Relaxed surfaces of UHf3C4 (P4/nmm)

Miller indices refer to the conventional cell with roughly a = 3.3 Å, c = 18.8 Å. A slab's termination, or an adsorbate's site, needn't be the most stable one. Unless it was free, the lattice is the bulk crystal's, which may come from another functional.

A (001) slab (8 C, 6 Hf and 2 U atoms), relaxed in RPBE:
16
Lattice="3.3505 0 0 0 3.3505 0 0 0 31.9791" pbc="T T F"
U 2.513 2.513 7.754
C 0.838 0.838 7.906
C 2.513 2.513 10.071
Hf 0.838 0.838 10.238
C 0.838 0.838 12.485
Hf 2.513 2.513 12.538
Hf 0.838 0.838 14.84
C 2.513 2.513 14.818
Hf 2.513 2.513 17.139
C 0.838 0.838 17.162
Hf 0.838 0.838 19.442
C 2.513 2.513 19.494
Hf 2.513 2.513 21.741
C 0.838 0.838 21.908
C 2.513 2.513 24.073
U 0.838 0.838 24.225

A (001) slab with N added as an adsorbate (32 C, 24 Hf, 1 N and 8 U atoms), relaxed in RPBE with the first 48 atoms held:
65
Lattice="6.701 0 0 0 6.701 0 0 0 31.9791" pbc="T T F"
U 2.513 2.513 6.504
U 5.863 2.513 6.504
U 2.513 5.863 6.504
U 5.863 5.863 6.504
C 0.838 0.838 6.656
C 4.188 0.838 6.656
C 0.838 4.188 6.656
C 4.188 4.188 6.656
C 2.513 2.513 8.821
C 5.863 2.513 8.821
C 2.513 5.863 8.821
C 5.863 5.863 8.821
Hf 0.838 0.838 8.988
Hf 4.188 0.838 8.988
Hf 0.838 4.188 8.988
Hf 4.188 4.188 8.988
C 0.838 0.838 11.235
C 4.188 0.838 11.235
C 0.838 4.188 11.235
C 4.188 4.188 11.235
Hf 2.513 2.513 11.288
Hf 5.863 2.513 11.288
Hf 2.513 5.863 11.288
Hf 5.863 5.863 11.288
Hf 0.838 0.838 13.59
Hf 4.188 0.838 13.59
C 2.513 2.513 13.568
C 5.863 2.513 13.568
Hf 0.838 4.188 13.59
Hf 4.188 4.188 13.59
C 2.513 5.863 13.568
C 5.863 5.863 13.568
C 0.838 0.838 15.912
C 4.188 0.838 15.912
Hf 2.513 2.513 15.889
Hf 5.863 2.513 15.889
C 0.838 4.188 15.912
C 4.188 4.188 15.912
Hf 2.513 5.863 15.889
Hf 5.863 5.863 15.889
Hf 0.838 0.838 18.192
Hf 4.188 0.838 18.192
C 2.513 2.513 18.244
C 5.863 2.513 18.244
Hf 0.838 4.188 18.192
Hf 4.188 4.188 18.192
C 2.513 5.863 18.244
C 5.863 5.863 18.244
Hf 2.513 2.513 20.51
Hf 5.863 2.513 20.496
Hf 2.513 5.863 20.496
Hf 5.863 5.863 20.501
C 0.83 0.83 20.66
C 4.196 0.83 20.66
C 0.83 4.196 20.66
C 4.195 4.196 20.66
C 2.513 2.513 22.676
C 5.863 2.513 22.839
C 2.513 5.864 22.839
C 5.863 5.863 22.83
U 0.85 0.85 23.001
U 4.176 0.85 23.001
U 0.85 4.176 23.001
U 4.176 4.176 23.001
N 2.513 2.513 24.05
